Relaxed crystal structures

Ca2AlNbO6 (P21/c), relaxed in HSE06:
{"group": "P2_1/c", "cell": {"a": 5.354, "b": 5.417, "c": 9.286, "beta": 125.09}, "sites": [["Ca", "4e", 0.2417, 0.0354, 0.749], ["Al", "2a", 0, 0, 0], ["Nb", "2d", 0.5, 0, 0.5], ["O", "4e", 0.1726, 0.2173, 0.4635], ["O", "4e", 0.2457, 0.7102, 0.4629], ["O", "4e", 0.3163, 0.0161, 0.2458]]}

Ca2Nb2O7 (Fd-3m), relaxed in HSE06:
{"group": "Fd-3m", "origin": 2, "cell": {"a": 10.414}, "sites": [["Ca", "16c", 0, 0, 0], ["Nb", "16d", 0.5, 0.5, 0.5], ["O", "8a", 0.125, 0.125, 0.125], ["O", "48f", 0.4335, 0.125, 0.125]]}

Ca2YNbO6 (P21/c), relaxed in HSE06:
{"group": "P2_1/c", "cell": {"a": 5.58, "b": 5.801, "c": 9.777, "beta": 124.66}, "sites": [["Ca", "4e", 0.2612, 0.0527, 0.7465], ["Y", "2a", 0, 0, 0], ["Nb", "2d", 0.5, 0, 0.5], ["O", "4e", 0.1557, 0.0479, 0.2671], ["O", "4e", 0.266, 0.684, 0.0538], ["O", "4e", 0.386, 0.216, 0.0652]]}

Ca2ScNbO6 (P21/c), relaxed in HSE06:
{"group": "P2_1/c", "cell": {"a": 5.482, "b": 5.645, "c": 9.573, "beta": 124.95}, "sites": [["Ca", "4e", 0.2609, 0.0496, 0.7486], ["Sc", "2a", 0, 0, 0], ["Nb", "2d", 0.5, 0, 0.5], ["O", "4e", 0.1618, 0.0332, 0.2577], ["O", "4e", 0.2582, 0.6967, 0.0484], ["O", "4e", 0.3588, 0.2119, 0.0529]]}

Ca10InNb5O24 (P1), relaxed in HSE06:
{"group": "P1", "cell": {"a": 7.98, "b": 7.982, "c": 9.712, "alpha": 113.34, "beta": 113.07, "gamma": 92.22}, "sites": [["Ca", "1a", 0, 0, 0], ["Ca", "1a", -0.0009, 0.5008, 0.9826], ["Ca", "1a", 0.1102, 0.1552, 0.7449], ["Ca", "1a", 0.2062, 0.8026, 0.5063], ["Ca", "1a", 0.2165, 0.3232, 0.4961], ["Ca", "1a", 0.3534, 0.9034, 0.2408], ["Ca", "1a", 0.5127, 0.5053, 0.0082], ["Ca", "1a", 0.5272, 0.0243, 0.0109], ["Ca", "1a", 0.6943, 0.296, 0.4841], ["Ca", "1a", 0.7031, 0.8065, 0.4817], ["In", "1a", 0.8624, 0.4081, 0.2503], ["Nb", "1a", 0.0954, 0.6579, 0.7484], ["Nb", "1a", 0.3497, 0.4024, 0.2426], ["Nb", "1a", 0.5998, 0.1677, 0.7409], ["Nb", "1a", 0.5992, 0.6704, 0.746], ["Nb", "1a", 0.873, 0.911, 0.2514], ["O", "1a", 0.0221, 0.8382, 0.6605], ["O", "1a", 0.0431, 0.8141, 0.1578], ["O", "1a", 0.063, 0.0501, 0.47], ["O", "1a", 0.1566, 0.4935, 0.3157], ["O", "1a", 0.1673, 0.2628, 0.0213], ["O", "1a", 0.1943, 0.4708, 0.8178], ["O", "1a", 0.2488, 0.8599, 0.9654], ["O", "1a", 0.3427, 0.6729, 0.6924], ["O", "1a", 0.3467, 0.2088, 0.3149], ["O", "1a", 0.4099, 0.6204, 0.2163], ["O", "1a", 0.4088, 0.1303, 0.8076], ["O", "1a", 0.462, 0.9701, 0.5207], ["O", "1a", 0.5336, 0.3821, 0.7012], ["O", "1a", 0.5545, 0.5684, 0.5126], ["O", "1a", 0.5757, 0.3302, 0.2083], ["O", "1a", 0.6606, 0.7421, 0.9805], ["O", "1a", 0.66, 0.9824, 0.2936], ["O", "1a", 0.6838, 0.9223, 0.7971], ["O", "1a", 0.7617, 0.3373, 0.9876], ["O", "1a", 0.8156, 0.1878, 0.6991], ["O", "1a", 0.8286, 0.6871, 0.2842], ["O", "1a", 0.8791, 0.6326, 0.7906], ["O", "1a", 0.88, 0.1181, 0.1868], ["O", "1a", 0.9637, 0.4556, 0.5084]]}

LiCa2Nb3O10 (P21/c), relaxed in HSE06:
{"group": "P2_1/c", "cell": {"a": 5.438, "b": 5.436, "c": 27.964, "beta": 90.99}, "sites": [["Li", "4e", 0.3123, 0.2906, 0.7503], ["Ca", "4e", 0.0049, 0.0118, 0.4234], ["Ca", "4e", 0.4851, 0.0075, 0.919], ["Nb", "2a", 0, 0, 0], ["Nb", "2d", 0.5, 0, 0.5], ["Nb", "4e", 0.0123, 0.011, 0.1524], ["Nb", "4e", 0.5022, -0.0013, 0.6519], ["O", "4e", 0.0648, 0.0503, 0.2133], ["O", "4e", 0.056, 0.0428, 0.9328], ["O", "4e", 0.185, 0.6847, 0.0002], ["O", "4e", 0.2579, 0.2449, 0.6271], ["O", "4e", 0.248, 0.7484, 0.6343], ["O", "4e", 0.2561, 0.2322, 0.8492], ["O", "4e", 0.2406, 0.7356, 0.8653], ["O", "4e", 0.3093, 0.1923, 0.0152], ["O", "4e", 0.4502, 0.0609, 0.4327], ["O", "4e", 0.4774, 0.0324, 0.7145]]}

CaNb2O6 (Cmcm), relaxed in HSE06:
{"group": "Cmcm", "cell": {"a": 7.655, "b": 7.854, "c": 7.716}, "sites": [["Ca", "4c", 0, 0.003, 0.25], ["Nb", "8d", 0.25, 0.25, 0], ["O", "8e", 0.2093, 0, 0], ["O", "8f", 0, 0.263, 0.0521], ["O", "8g", 0.1999, 0.7507, 0.25]]}

RbCa2Nb3O10 (P4/mmm), relaxed in HSE06:
{"group": "P4/mmm", "cell": {"a": 3.898, "c": 15.09}, "sites": [["Rb", "1a", 0, 0, 0], ["Ca", "2g", 0, 0, 0.351], ["Nb", "1d", 0.5, 0.5, 0.5], ["Nb", "2h", 0.5, 0.5, 0.2193], ["O", "2e", 0, 0.5, 0.5], ["O", "2h", 0.5, 0.5, 0.103], ["O", "2h", 0.5, 0.5, 0.3718], ["O", "4i", 0, 0.5, 0.2472]]}

Ca2NbO4 (Pbam), relaxed in HSE06:
{"group": "Pbam", "cell": {"a": 5.702, "b": 9.608, "c": 3.282}, "sites": [["Ca", "4g", 0.0717, 0.3219, 0], ["Nb", "2b", 0, 0, 0.5], ["O", "4g", 0.2292, 0.0467, 0], ["O", "4h", 0.1305, 0.8102, 0.5]]}

RbNa2Ca2Nb5O16 (P4/mmm), relaxed in HSE06:
{"group": "P4/mmm", "cell": {"a": 3.916, "c": 22.905}, "sites": [["Rb", "1a", 0, 0, 0], ["Ca", "2g", 0, 0, 0.2316], ["Na", "2g", 0, 0, 0.4164], ["Nb", "1d", 0.5, 0.5, 0.5], ["Nb", "2h", 0.5, 0.5, 0.1443], ["Nb", "2h", 0.5, 0.5, 0.327], ["O", "2e", 0, 0.5, 0.5], ["O", "2h", 0.5, 0.5, 0.0678], ["O", "2h", 0.5, 0.5, 0.2439], ["O", "2h", 0.5, 0.5, 0.4141], ["O", "4i", 0, 0.5, 0.1626], ["O", "4i", 0, 0.5, 0.3264]]}
